Relaxed crystal structures

Mn2CoAl2B2 (Cmmm), relaxed in r2SCAN:
{"group": "Cmmm", "cell": {"a": 2.948, "b": 16.752, "c": 2.871}, "sites": [["Mn", "4i", 0, 0.1806, 0], ["Co", "2a", 0, 0, 0], ["Al", "4j", 0, 0.4182, 0.5], ["B", "4j", 0, 0.2793, 0.5]]}
